Relaxed structures: Rh(111) on Al2O3(0001) (corundum structure)

The metal film is strained to fit the substrate, and the learned potential PET-MAD placed it. DFT then relaxed the substrate's upper half and the film's two nearest planes, with the rest of the film rigid.

The substrate's slab alone (32 Al and 48 O atoms), relaxed in r2SCAN+rVV10:
80
Lattice="9.5042 0 0 -4.7521 8.2309 0 0 0 26.9011" pbc="T T F"
Al -0.002 2.741 5.5
Al 4.75 2.741 5.5
Al -2.378 6.857 5.5
Al 2.374 6.857 5.5
O 1.569 0.101 5.658
O 6.321 0.101 5.658
O 3.876 1.307 5.658
O 8.628 1.307 5.658
O 1.678 2.702 5.659
O 6.43 2.702 5.659
O -0.807 4.216 5.658
O 3.945 4.216 5.658
O 1.5 5.422 5.658
O 6.252 5.422 5.658
O -0.698 6.817 5.659
O 4.054 6.817 5.659
Al 2.375 4.114 6.536
Al 7.127 4.114 6.536
Al -0.002 8.229 6.536
Al 4.75 8.229 6.536
Al 2.375 1.37 6.803
Al 7.127 1.37 6.803
Al -0.001 5.486 6.803
Al 4.751 5.486 6.803
O 0.735 1.281 7.804
O 5.487 1.281 7.804
O -1.635 2.836 7.804
O 3.117 2.836 7.804
O 0.897 4.111 7.804
O 5.649 4.111 7.804
O -1.641 5.396 7.804
O 3.111 5.396 7.804
O -4.011 6.952 7.804
O 0.742 6.952 7.804
O -1.479 8.226 7.804
O 3.273 8.226 7.804
Al 0 2.744 8.661
Al 4.752 2.744 8.661
Al -2.376 6.859 8.661
Al 2.376 6.859 8.661
Al 0 -0.001 9.115
Al 4.752 -0.001 9.115
Al -2.376 4.115 9.115
Al 2.376 4.115 9.115
O -0.735 1.459 9.988
O 4.017 1.459 9.988
O 1.478 2.749 9.988
O 6.23 2.749 9.988
O -0.745 4.021 9.988
O 4.007 4.021 9.988
O -3.111 5.575 9.988
O 1.641 5.575 9.988
O -0.898 6.864 9.988
O 3.854 6.864 9.988
O -3.121 8.136 9.988
O 1.631 8.136 9.988
Al 2.375 1.371 10.989
Al 7.127 1.371 10.989
Al -0.001 5.486 10.989
Al 4.751 5.486 10.989
Al -0.001 2.743 11.26
Al 4.751 2.743 11.26
Al -2.377 6.858 11.26
Al 2.375 6.858 11.26
O 3.071 0.039 12.133
O 7.823 0.039 12.133
O 0.874 1.434 12.133
O 5.626 1.434 12.133
O 3.18 2.639 12.133
O 7.932 2.639 12.133
O 0.695 4.155 12.133
O 5.447 4.155 12.133
O -1.502 5.549 12.133
O 3.25 5.549 12.133
O 0.804 6.754 12.133
O 5.556 6.754 12.133
Al 2.375 4.114 12.281
Al 7.127 4.114 12.281
Al -0.001 8.23 12.281
Al 4.751 8.23 12.281

The strained film alone (52 Rh atoms), relaxed in r2SCAN+rVV10:
52
Lattice="9.5042 0 0 -4.7521 8.2309 0 0 0 26.9011" pbc="T T F"
Rh 2.262 0.235 14.566
Rh 4.82 0.869 14.566
Rh 7.379 1.502 14.566
Rh 0.434 2.135 14.566
Rh 2.993 2.768 14.566
Rh 5.551 3.401 14.566
Rh -1.394 4.034 14.566
Rh 1.165 4.667 14.566
Rh 3.724 5.301 14.566
Rh -3.222 5.934 14.566
Rh -0.663 6.567 14.566
Rh 1.896 7.2 14.566
Rh 4.455 7.833 14.566
Rh 6.28 0.445 16.748
Rh 8.839 1.078 16.748
Rh 1.893 1.711 16.748
Rh 4.452 2.344 16.748
Rh 7.011 2.977 16.748
Rh 0.066 3.61 16.748
Rh 2.625 4.243 16.748
Rh 5.183 4.877 16.748
Rh -1.762 5.51 16.748
Rh 0.797 6.143 16.748
Rh 3.356 6.776 16.748
Rh -3.59 7.409 16.748
Rh -1.031 8.042 16.748
Rh 7.741 0.023 18.925
Rh 0.796 0.656 18.925
Rh 3.354 1.289 18.925
Rh 5.913 1.922 18.925
Rh -1.032 2.555 18.925
Rh 1.527 3.188 18.925
Rh 4.086 3.821 18.925
Rh 6.644 4.455 18.925
Rh -0.301 5.088 18.925
Rh 2.258 5.721 18.925
Rh 4.817 6.354 18.925
Rh -2.129 6.987 18.925
Rh 0.43 7.62 18.925
Rh 2.258 0.234 21.113
Rh 4.817 0.867 21.113
Rh 7.375 1.5 21.113
Rh 0.43 2.133 21.113
Rh 2.989 2.766 21.113
Rh 5.548 3.399 21.113
Rh -1.398 4.032 21.113
Rh 1.161 4.666 21.113
Rh 3.72 5.299 21.113
Rh -3.225 5.932 21.113
Rh -0.667 6.565 21.113
Rh 1.892 7.198 21.113
Rh 4.451 7.831 21.113
